Relaxed surfaces of LuRu2Si2 (I4/mmm)

Miller indices refer to the conventional cell with roughly a = 4.1 Å, c = 9.4 Å. A slab's termination, or an adsorbate's site, needn't be the most stable one. Unless it was free, the lattice is the bulk crystal's, which may come from another functional.

A (001) slab (6 Lu, 12 Ru and 12 Si atoms), relaxed in r2SCAN:
30
Lattice="5.8574 0 0 0 5.8574 0 0 0 29.3316" pbc="T T F"
Lu 0 0 8.117
Si 2.929 0 8.833
Si 0 2.929 8.833
Ru 1.488 1.488 9.965
Ru 4.369 1.488 9.965
Ru 1.488 4.37 9.965
Ru 4.369 4.37 9.965
Si 0 0 11.09
Si 2.929 2.929 11.142
Lu 2.929 0 12.291
Lu 0 2.929 12.301
Si 0 0 13.537
Si 2.929 2.929 13.564
Ru 1.462 1.464 14.666
Ru 4.395 1.464 14.666
Ru 1.462 4.393 14.666
Ru 4.395 4.393 14.666
Si 2.929 0 15.767
Si 0 2.929 15.794
Lu 0 0 17.03
Lu 2.929 2.929 17.041
Si 2.929 0 18.19
Si 0 2.929 18.241
Ru 1.488 1.441 19.366
Ru 4.369 1.441 19.366
Ru 1.488 4.416 19.366
Ru 4.369 4.416 19.366
Si 0 0 20.499
Si 2.929 2.929 20.498
Lu 0 2.929 21.215

A (001) slab (3 Lu, 6 Ru and 6 Si atoms), relaxed in r2SCAN with the first 5 atoms held:
15
Lattice="4.1418 0 0 0 4.1418 0 0 0 28.1035" pbc="T T F"
Si 2.071 2.071 12.317
Ru 2.071 0 13.438
Ru 0 2.071 13.438
Si 0 0 14.558
Lu 2.071 2.071 15.786
Si 0 0 7.718
Ru 2.071 0 8.755
Ru 0 2.071 8.755
Si 2.071 2.071 9.845
Lu 0 0 11.03
Si 0 0 17.003
Ru 2.071 0 18.175
Ru 0 2.071 18.175
Si 2.071 2.071 19.408
Lu 0 0 20.092

A (105) slab (12 Lu, 24 Ru and 24 Si atoms), relaxed in r2SCAN:
60
Lattice="8.2836 0 0 -2.0709 11.3701 0 0 0 25.5063" pbc="T T F"
Si 2.097 2.524 7.927
Si 6.186 2.521 7.925
Lu 0 0.246 8.055
Ru 2.073 4.834 8.146
Ru 6.211 4.831 8.139
Ru 4.143 2.934 8.95
Ru -0.001 2.954 8.892
Si -0.002 5.367 9.036
Si 4.144 5.309 9.084
Lu 2.083 7.506 9.585
Lu 6.201 7.503 9.603
Si 4.125 9.948 9.558
Si 0.017 9.95 9.559
Ru 2.078 0.966 9.696
Ru 6.205 0.964 9.694
Ru 6.213 10.429 10.58
Ru 2.071 10.465 10.566
Si -0.001 1.45 10.752
Si 4.142 1.439 10.759
Lu 2.071 3.856 10.908
Lu 6.213 3.853 10.908
Si 0 6.247 11.327
Si 4.142 6.246 11.347
Ru -0.005 8.592 11.484
Ru 4.147 8.595 11.49
Ru 2.069 6.719 12.356
Ru 6.214 6.703 12.368
Si 2.069 9.095 12.493
Si 6.215 9.059 12.532
Lu 2.068 0.052 12.753
Lu 6.216 0.057 12.754
Si -0.003 2.42 12.974
Si 4.144 2.384 13.013
Ru -0.001 4.776 13.139
Ru 4.143 4.76 13.151
Ru 2.066 2.884 14.016
Ru 6.218 2.887 14.022
Si 2.07 5.233 14.16
Si 6.213 5.232 14.179
Lu 0 7.626 14.598
Lu 4.142 7.623 14.598
Si 2.07 10.041 14.748
Si 6.214 10.03 14.754
Ru 0 1.05 14.926
Ru 4.141 1.014 14.941
Ru 0.008 10.515 15.813
Ru 4.134 10.513 15.81
Si 2.088 1.532 15.948
Si 6.195 1.529 15.947
Lu 0.012 3.976 15.903
Lu 4.13 3.973 15.921
Si 2.068 6.17 16.423
Si 6.215 6.112 16.47
Ru 2.07 8.546 16.556
Ru 6.214 8.525 16.614
Ru 0.002 6.648 17.368
Ru 4.14 6.646 17.36
Lu 6.213 11.234 17.451
Si 0.026 8.958 17.582
Si 4.116 8.955 17.579
